Relaxed surfaces of Ti3CoO7 (P-1)

Miller indices refer to the conventional cell with roughly a = 5.6 Å, b = 7.1 Å, c = 6.9 Å, alpha = 64.1°, beta = 104.3°, gamma = 108.7°. A slab's termination, or an adsorbate's site, needn't be the most stable one. Unless it was free, the lattice is the bulk crystal's, which may come from another functional.

A (011) slab with OH added as an adsorbate (Co8HO57Ti24, net moment 0.2 μB), relaxed in r2SCAN with the first 26 atoms held:
90
Lattice="8.9282 0 0 -2.638 9.2667 0 0 0 25.7402" pbc="T T F"
O 7.302 3.47 6.133
O 1.519 8.104 6.133
O 8.679 0.834 6.539
O 2.895 5.468 6.539
O 1.077 3.361 6.884
O 4.222 7.994 6.884
O 3.295 1.846 7.029
O 6.44 6.479 7.028
Ti 6.371 4.622 7.134
Ti 0.588 9.256 7.135
Ti -0.483 2.479 7.245
Ti 2.662 7.112 7.245
Ti 2.761 3.818 7.324
Ti 5.906 8.451 7.324
O 4.796 3.841 7.464
O -0.987 8.474 7.465
Co 4.931 1.982 8.129
Co -0.852 6.615 8.129
O 6.788 1.686 8.345
O 1.005 6.319 8.345
O 7.577 4.415 8.544
O 1.794 9.048 8.544
O 0.214 2.079 9.111
O 3.359 6.712 9.111
O 2.599 4.008 9.189
O 5.745 8.641 9.189
Ti 7.652 1.393 9.939
O 4.147 2.028 9.946
Co 1.964 2.12 9.868
Ti 1.889 5.965 9.909
O -1.651 6.669 9.946
Co 5.098 6.749 9.887
O 2.194 0.168 10.11
O 5.345 4.812 10.13
Ti 4.325 0.149 10.397
Ti 7.443 4.764 10.404
Ti 4.025 3.815 10.833
O 0.39 4.811 10.807
Ti -1.811 8.481 10.752
O 6.164 0.185 10.855
O 7.169 2.924 10.898
O 1.434 7.533 10.927
O 8.719 0.618 11.522
O 2.952 5.242 11.534
O 2.27 2.762 11.732
O 5.336 7.428 11.751
O 3.771 0.437 12.25
O 6.934 5.102 12.272
O 4.825 3.135 12.384
Ti 1.214 4.191 12.423
O -1.006 7.79 12.358
Ti 4.332 8.864 12.494
Ti 0.785 7.843 12.764
Ti 6.698 3.293 12.932
O -0.16 3.278 13.135
O 1.068 5.975 13.249
O 6.903 1.365 13.301
Ti 3.373 1.982 13.32
Ti 6.423 6.639 13.332
O 2.971 8.004 13.397
Co 0.041 1.332 13.499
Co 3.133 5.957 13.536
O 2.645 3.893 14.038
O 5.809 8.558 14.041
O 1.876 1.241 14.097
O 4.967 5.893 14.088
O 6.286 3.651 14.635
O 0.577 8.218 14.59
O 4.391 1.456 14.763
O -1.501 6.2 14.8
Co 6.248 1.733 15.201
Co 0.343 6.123 15.153
O 2.311 6.398 15.631
Ti 2.272 8.215 15.582
O 8.09 1.845 15.805
Ti 2.57 0.661 15.894
Ti 2.565 4.077 15.888
Ti 5.806 5.258 15.914
Ti 5.677 8.682 15.906
O 3.834 9.156 15.957
O 0.7 4.486 16.163
O 4.217 4.562 16.446
O 2.417 2.404 16.538
O 5.563 7.031 16.526
O -1.589 9.21 16.501
O 1.241 8.989 16.84
Ti -0.533 3.293 16.896
O 6.959 4.377 17.056
O -0.028 2.741 18.531
H 0.666 2.094 18.697

A (011) slab with OH added as an adsorbate (Co8HO57Ti24, net moment 0.1 μB), relaxed in r2SCAN with the first 26 atoms held:
90
Lattice="8.9282 0 0 -2.638 9.2667 0 0 0 25.7402" pbc="T T F"
O 7.302 3.47 6.133
O 1.519 8.104 6.133
O 8.679 0.834 6.539
O 2.895 5.468 6.539
O 1.077 3.361 6.884
O 4.222 7.994 6.884
O 3.295 1.846 7.029
O 6.44 6.479 7.028
Ti 6.371 4.622 7.134
Ti 0.588 9.256 7.135
Ti -0.483 2.479 7.245
Ti 2.662 7.112 7.245
Ti 2.761 3.818 7.324
Ti 5.906 8.451 7.324
O 4.796 3.841 7.464
O -0.987 8.474 7.465
Co 4.931 1.982 8.129
Co -0.852 6.615 8.129
O 6.788 1.686 8.345
O 1.005 6.319 8.345
O 7.577 4.415 8.544
O 1.794 9.048 8.544
O 0.214 2.079 9.111
O 3.359 6.712 9.111
O 2.599 4.008 9.189
O 5.745 8.641 9.189
Ti 7.653 1.394 9.943
O 4.145 2.028 9.945
Co 1.963 2.12 9.868
Ti 1.888 5.969 9.912
O -1.651 6.672 9.947
Co 5.1 6.751 9.885
O 2.192 0.171 10.115
O 5.343 4.814 10.127
Ti 4.326 0.151 10.397
Ti 7.442 4.77 10.404
Ti 4.021 3.819 10.831
O 0.387 4.815 10.807
Ti -1.814 8.488 10.761
O 6.163 0.183 10.85
O 7.167 2.925 10.895
O 1.433 7.534 10.928
O 8.714 0.617 11.53
O 2.95 5.245 11.533
O 2.268 2.766 11.728
O 5.338 7.422 11.75
O 3.774 0.437 12.251
O 6.931 5.103 12.269
O 4.818 3.136 12.38
Ti 1.207 4.19 12.423
O -1.006 7.791 12.361
Ti 4.332 8.865 12.493
Ti 0.784 7.85 12.765
Ti 6.689 3.287 12.924
O -0.167 3.284 13.134
O 6.884 1.362 13.29
Ti 3.362 1.984 13.32
O 1.066 5.975 13.253
Ti 6.42 6.636 13.329
O 2.975 8 13.398
Co 3.133 5.957 13.53
Co 0.006 1.347 13.579
O 2.639 3.892 14.037
O 5.799 8.548 14.043
O 1.869 1.235 14.092
O 4.968 5.883 14.09
O 6.278 3.645 14.626
O 0.581 8.217 14.593
O 4.37 1.46 14.767
O -1.494 6.198 14.794
Co 6.235 1.729 15.203
Co 0.34 6.125 15.151
O 2.307 6.399 15.638
Ti 2.274 8.218 15.588
O 8.13 1.841 15.725
Ti 2.569 0.665 15.889
Ti 2.561 4.074 15.887
Ti 5.802 5.236 15.908
Ti 5.677 8.662 15.908
O 3.839 9.162 15.969
O 0.698 4.492 16.16
O 4.217 4.546 16.449
O 2.389 2.404 16.539
O 5.567 7.01 16.527
O -1.587 9.195 16.487
O 1.242 8.991 16.841
Ti -0.522 3.268 16.862
O 6.963 4.341 17.035
O -0.049 2.687 18.5
H 0.678 2.08 18.665

A (011) slab with OH added as an adsorbate (Co8HO57Ti24, net moment 1 μB), relaxed in r2SCAN with the first 26 atoms held:
90
Lattice="8.9282 0 0 -2.638 9.2667 0 0 0 25.7402" pbc="T T F"
O 7.302 3.47 6.133
O 1.519 8.104 6.133
O 8.679 0.834 6.539
O 2.895 5.468 6.539
O 1.077 3.361 6.884
O 4.222 7.994 6.884
O 3.295 1.846 7.029
O 6.44 6.479 7.028
Ti 6.371 4.622 7.134
Ti 0.588 9.256 7.135
Ti -0.483 2.479 7.245
Ti 2.662 7.112 7.245
Ti 2.761 3.818 7.324
Ti 5.906 8.451 7.324
O 4.796 3.841 7.464
O -0.987 8.474 7.465
Co 4.931 1.982 8.129
Co -0.852 6.615 8.129
O 6.788 1.686 8.345
O 1.005 6.319 8.345
O 7.577 4.415 8.544
O 1.794 9.048 8.544
O 0.214 2.079 9.111
O 3.359 6.712 9.111
O 2.599 4.008 9.189
O 5.745 8.641 9.189
Ti 7.647 1.391 9.927
Co 1.965 2.12 9.869
Ti 1.883 5.965 9.896
Co 5.095 6.749 9.894
O 4.143 2.028 9.96
O -1.655 6.663 9.965
O 2.197 0.165 10.115
O 5.353 4.811 10.137
Ti 4.325 0.152 10.383
Ti 7.443 4.754 10.393
Ti -1.807 8.471 10.739
Ti 4.025 3.818 10.822
O 0.388 4.806 10.809
O 6.161 0.182 10.855
O 7.169 2.919 10.911
O 1.427 7.536 10.929
O 8.717 0.603 11.513
O 2.951 5.237 11.528
O 2.272 2.76 11.744
O 5.314 7.416 11.771
O 3.775 0.446 12.258
O 6.943 5.09 12.301
O 4.83 3.153 12.391
Ti 1.211 4.202 12.426
O -1.018 7.791 12.369
Ti 4.318 8.861 12.493
Ti 0.779 7.839 12.753
Ti 6.695 3.283 12.944
O -0.155 3.277 13.139
O 1.061 5.983 13.241
O 6.91 1.372 13.296
Ti 3.385 1.992 13.293
Ti 6.429 6.628 13.332
Co 0.085 1.327 13.413
O 2.962 7.995 13.401
Co 3.146 5.956 13.491
O 2.644 3.916 14.041
O 5.799 8.584 14.044
O 1.894 1.271 14.108
O 4.969 5.864 14.102
O 0.572 8.25 14.583
O 6.3 3.533 14.699
O 4.435 1.514 14.759
O -1.56 6.223 14.84
Co 0.319 6.114 15.138
Co 6.23 1.706 15.23
Ti 2.215 8.193 15.576
O 2.269 6.392 15.69
Ti 2.568 0.697 15.901
O 7.959 1.811 15.881
Ti 2.542 4.101 15.882
Ti 5.746 5.373 15.932
Ti 5.648 8.782 15.885
O 3.755 9.247 15.881
O 0.644 4.434 16.111
O 4.186 4.61 16.451
O 5.447 7.134 16.527
O -1.617 9.261 16.482
O 2.445 2.424 16.551
O 1.219 9.004 16.844
Ti -0.643 3.371 16.889
O 6.914 4.506 17.091
O -0.069 2.858 18.511
H 0.704 2.299 18.644

A (011) slab with O added as an adsorbate (Co8O57Ti24, net moment 1.6 μB), relaxed in r2SCAN with the first 26 atoms held:
89
Lattice="8.9282 0 0 -2.638 9.2667 0 0 0 25.7402" pbc="T T F"
O 7.302 3.47 6.133
O 1.519 8.104 6.133
O 8.679 0.834 6.539
O 2.895 5.468 6.539
O 1.077 3.361 6.884
O 4.222 7.994 6.884
O 3.295 1.846 7.029
O 6.44 6.479 7.028
Ti 6.371 4.622 7.134
Ti 0.588 9.256 7.135
Ti -0.483 2.479 7.245
Ti 2.662 7.112 7.245
Ti 2.761 3.818 7.324
Ti 5.906 8.451 7.324
O 4.796 3.841 7.464
O -0.987 8.474 7.465
Co 4.931 1.982 8.129
Co -0.852 6.615 8.129
O 6.788 1.686 8.345
O 1.005 6.319 8.345
O 7.577 4.415 8.544
O 1.794 9.048 8.544
O 0.214 2.079 9.111
O 3.359 6.712 9.111
O 2.599 4.008 9.189
O 5.745 8.641 9.189
Ti 7.67 1.335 9.913
O 4.136 2.036 9.946
Co 1.959 2.119 9.874
Ti 1.867 6.03 9.944
O -1.63 6.668 9.949
Co 5.107 6.759 9.871
O 2.199 0.186 10.128
O 5.338 4.809 10.106
Ti 4.306 0.134 10.407
Ti 7.471 4.794 10.394
O 6.173 0.177 10.808
Ti 3.971 3.857 10.754
O 0.382 4.811 10.833
Ti -1.762 8.463 10.832
O 7.209 2.902 10.924
O 1.382 7.56 10.9
O 8.727 0.615 11.534
O 2.939 5.255 11.525
O 2.195 2.789 11.738
O 5.423 7.397 11.732
O 6.915 5.078 12.247
O 3.79 0.464 12.28
O 4.773 3.161 12.355
O -0.96 7.797 12.391
Ti 4.358 8.821 12.438
Ti 1.177 4.223 12.483
Ti 6.562 3.222 12.748
Ti 0.897 7.924 12.934
O 2.977 7.923 13.137
O 1.089 6.007 13.233
O 6.822 1.342 13.26
Ti 3.246 2.006 13.324
Ti 6.505 6.634 13.322
O -0.186 3.359 13.37
Co -0.032 1.317 13.558
Co 3.151 5.982 13.557
O 2.626 3.92 14.018
O 5.774 8.529 14.03
O 1.817 1.221 14.057
O 5.027 5.882 14.092
O 6.346 3.587 14.582
O -1.341 6.101 14.743
O 0.518 8.159 14.699
O 4.275 1.58 14.806
Co 6.088 1.454 15.151
Co 0.469 6.331 15.191
O 8.065 1.777 15.596
Ti -0.923 3.588 15.569
O 2.268 6.346 15.642
Ti 2.498 4.132 15.884
O 0.607 4.628 15.896
Ti 5.699 5.295 15.911
Ti 5.678 8.709 15.908
Ti 2.619 0.683 15.979
O 3.839 9.149 16.149
O 2.288 2.487 16.488
O 4.182 4.549 16.452
O 5.576 7.025 16.506
O -1.618 9.224 16.457
O 7.001 4.339 16.844
Ti 2.513 7.925 16.868
O 1.097 9.174 17.096
O 2.969 7.358 18.308

A (011) slab with O2H added as an adsorbate (Co8HO58Ti24, net moment 0.1 μB), relaxed in r2SCAN with the first 26 atoms held:
91
Lattice="8.9282 0 0 -2.638 9.2667 0 0 0 25.7402" pbc="T T F"
O 7.302 3.47 6.133
O 1.519 8.104 6.133
O 8.679 0.834 6.539
O 2.895 5.468 6.539
O 1.077 3.361 6.884
O 4.222 7.994 6.884
O 3.295 1.846 7.029
O 6.44 6.479 7.028
Ti 6.371 4.622 7.134
Ti 0.588 9.256 7.135
Ti -0.483 2.479 7.245
Ti 2.662 7.112 7.245
Ti 2.761 3.818 7.324
Ti 5.906 8.451 7.324
O 4.796 3.841 7.464
O -0.987 8.474 7.465
Co 4.931 1.982 8.129
Co -0.852 6.615 8.129
O 6.788 1.686 8.345
O 1.005 6.319 8.345
O 7.577 4.415 8.544
O 1.794 9.048 8.544
O 0.214 2.079 9.111
O 3.359 6.712 9.111
O 2.599 4.008 9.189
O 5.745 8.641 9.189
Ti 7.654 1.395 9.946
O 4.146 2.029 9.942
Co 1.961 2.12 9.872
Ti 1.889 5.968 9.914
O -1.651 6.67 9.945
Co 5.101 6.749 9.883
O 2.194 0.171 10.112
O 5.343 4.814 10.129
Ti 4.319 0.152 10.397
Ti 7.447 4.773 10.403
Ti 4.019 3.82 10.83
O 0.389 4.814 10.813
Ti -1.821 8.496 10.761
O 6.16 0.191 10.855
O 7.165 2.928 10.897
O 1.434 7.536 10.929
O 8.711 0.616 11.514
O 2.955 5.251 11.535
O 2.274 2.773 11.727
O 5.34 7.426 11.75
O 3.763 0.44 12.25
O 6.932 5.1 12.272
O 4.82 3.123 12.378
Ti 1.212 4.185 12.431
O -1.007 7.787 12.361
Ti 4.346 8.875 12.482
Ti 0.782 7.846 12.767
Ti 6.692 3.28 12.916
O -0.164 3.28 13.137
O 6.917 1.366 13.304
Ti 3.372 1.983 13.32
O 1.079 5.982 13.254
Ti 6.432 6.635 13.327
O 2.977 8.032 13.401
Co 3.134 5.977 13.54
Co -0.007 1.362 13.728
O 2.64 3.894 14.036
O 5.806 8.556 14.047
O 1.863 1.25 14.101
O 4.967 5.895 14.091
O 6.257 3.651 14.616
O 0.575 8.224 14.595
O 4.374 1.443 14.764
O -1.498 6.197 14.798
Co 6.251 1.753 15.219
Co 0.355 6.156 15.16
O 2.355 6.454 15.614
Ti 2.297 8.261 15.56
O 8.178 1.923 15.68
Ti 2.568 0.664 15.901
Ti 2.566 4.077 15.887
Ti 5.807 5.212 15.888
Ti 5.682 8.607 15.92
O 3.876 9.189 15.99
O 0.744 4.551 16.199
O 2.361 2.412 16.533
O 4.228 4.533 16.455
O -1.593 9.175 16.474
O 5.566 6.97 16.554
O 1.255 9.011 16.834
Ti -0.474 3.281 16.88
O 6.989 4.319 17.021
O -0.32 2.319 18.48
O 0.19 3.615 18.922
H -0.56 3.969 19.427

A (011) slab with OH added as an adsorbate (Co8HO57Ti24, net moment 1 μB), relaxed in r2SCAN with the first 26 atoms held:
90
Lattice="8.9282 0 0 -2.638 9.2667 0 0 0 25.7402" pbc="T T F"
O 7.302 3.47 6.133
O 1.519 8.104 6.133
O 8.679 0.834 6.539
O 2.895 5.468 6.539
O 1.077 3.361 6.884
O 4.222 7.994 6.884
O 3.295 1.846 7.029
O 6.44 6.479 7.028
Ti 6.371 4.622 7.134
Ti 0.588 9.256 7.135
Ti -0.483 2.479 7.245
Ti 2.662 7.112 7.245
Ti 2.761 3.818 7.324
Ti 5.906 8.451 7.324
O 4.796 3.841 7.464
O -0.987 8.474 7.465
Co 4.931 1.982 8.129
Co -0.852 6.615 8.129
O 6.788 1.686 8.345
O 1.005 6.319 8.345
O 7.577 4.415 8.544
O 1.794 9.048 8.544
O 0.214 2.079 9.111
O 3.359 6.712 9.111
O 2.599 4.008 9.189
O 5.745 8.641 9.189
Co 1.969 2.115 9.848
Ti 7.661 1.344 9.901
Ti 1.871 5.997 9.915
Co 5.106 6.765 9.878
O 4.154 2.04 9.971
O -1.627 6.662 9.971
O 2.207 0.176 10.128
O 5.337 4.819 10.144
Ti 4.314 0.165 10.382
Ti 7.444 4.767 10.392
O 6.166 0.163 10.797
Ti 3.982 3.851 10.814
O 0.376 4.81 10.808
Ti -1.755 8.44 10.805
O 7.169 2.896 10.925
O 1.369 7.539 10.934
O 8.716 0.586 11.49
O 2.911 5.244 11.551
O 2.245 2.77 11.709
O 5.444 7.389 11.748
O 3.811 0.459 12.283
O 6.955 5.064 12.295
O 4.824 3.176 12.407
Ti 1.174 4.18 12.428
O -0.953 7.842 12.438
Ti 4.343 8.802 12.423
Ti 6.662 3.2 12.826
Ti 0.909 7.886 12.819
O -0.151 3.176 13.113
O 2.984 7.84 13.053
O 6.835 1.304 13.282
Ti 3.316 2.017 13.306
O 0.948 5.964 13.338
Ti 6.491 6.613 13.329
Co 0.068 1.226 13.372
Co 3.135 5.949 13.632
O 2.619 3.89 13.962
O 1.83 1.255 14.09
O 5.018 5.888 14.137
O 5.753 8.564 14.058
O 6.561 3.571 14.685
O 0.845 8.339 14.679
O -1.461 6.192 14.819
O 4.207 1.733 14.854
Co 6.041 1.308 15.137
Co 0.354 6.05 15.186
O 2.23 6.075 15.553
Ti 2.512 4.082 15.806
O 0.508 4.194 15.78
Ti 2.537 0.866 15.936
O 3.57 8.726 15.889
Ti 5.608 8.731 15.912
Ti 7.849 3.339 16.022
Ti 5.723 5.379 15.963
O 7.763 1.486 16.116
Ti 1.912 8.013 16.155
O 4.18 4.522 16.383
O -1.607 9.146 16.356
O 5.545 7.05 16.645
O 2.245 2.479 16.66
O 0.342 6.818 16.874
H -0.455 7.352 17.033
O 3.771 0.072 17.074
O 6.909 4.414 17.076

A (011) slab with O added as an adsorbate (Co8O57Ti24), relaxed in r2SCAN with the first 26 atoms held:
89
Lattice="8.9282 0 0 -2.638 9.2667 0 0 0 25.7402" pbc="T T F"
O 7.302 3.47 6.133
O 1.519 8.104 6.133
O 8.679 0.834 6.539
O 2.895 5.468 6.539
O 1.077 3.361 6.884
O 4.222 7.994 6.884
O 3.295 1.846 7.029
O 6.44 6.479 7.028
Ti 6.371 4.622 7.134
Ti 0.588 9.256 7.135
Ti -0.483 2.479 7.245
Ti 2.662 7.112 7.245
Ti 2.761 3.818 7.324
Ti 5.906 8.451 7.324
O 4.796 3.841 7.464
O -0.987 8.474 7.465
Co 4.931 1.982 8.129
Co -0.852 6.615 8.129
O 6.788 1.686 8.345
O 1.005 6.319 8.345
O 7.577 4.415 8.544
O 1.794 9.048 8.544
O 0.214 2.079 9.111
O 3.359 6.712 9.111
O 2.599 4.008 9.189
O 5.745 8.641 9.189
Ti 7.66 1.344 9.9
Co 1.961 2.118 9.863
Ti 1.873 5.991 9.911
Co 5.107 6.757 9.877
O 4.152 2.039 9.973
O -1.629 6.662 9.968
O 2.207 0.175 10.128
O 5.335 4.813 10.147
Ti 4.315 0.165 10.381
Ti 7.456 4.765 10.396
O 6.166 0.166 10.796
Ti 3.983 3.847 10.819
O 0.383 4.812 10.824
Ti -1.759 8.44 10.795
O 7.176 2.898 10.922
O 1.376 7.532 10.935
O 8.718 0.586 11.485
O 2.919 5.251 11.562
O 2.243 2.771 11.719
O 5.436 7.39 11.744
O 3.81 0.453 12.281
O 6.957 5.068 12.289
O 4.822 3.17 12.404
O -0.952 7.836 12.427
Ti 4.342 8.81 12.428
Ti 1.173 4.179 12.457
Ti 6.656 3.2 12.823
Ti 0.898 7.885 12.809
O -0.146 3.169 13.132
O 2.988 7.847 13.061
O 6.838 1.312 13.271
Ti 3.311 2.008 13.311
Ti 6.47 6.612 13.319
Co 0.081 1.218 13.368
O 0.934 5.955 13.378
Co 3.129 5.945 13.565
O 2.633 3.878 13.968
O 5.752 8.575 14.046
O 1.839 1.241 14.09
O 5.01 5.884 14.122
O 6.553 3.571 14.674
O 0.84 8.316 14.673
O -1.482 6.204 14.809
O 4.204 1.72 14.861
Co 6.06 1.39 15.135
Co 0.351 6.151 15.245
O 2.303 6.122 15.535
Ti 2.533 4.092 15.808
O 0.533 4.247 15.769
O 3.568 8.808 15.859
Ti 5.615 8.771 15.905
Ti 2.55 0.862 15.956
Ti 7.87 3.384 15.999
Ti 5.724 5.421 15.966
O 7.78 1.535 16.112
Ti 1.967 8.026 16.128
O -1.629 9.206 16.338
O 4.196 4.526 16.389
O 5.498 7.087 16.632
O 2.26 2.495 16.654
O 0.318 6.769 16.764
O 3.763 0.029 17.079
O 6.924 4.446 17.054
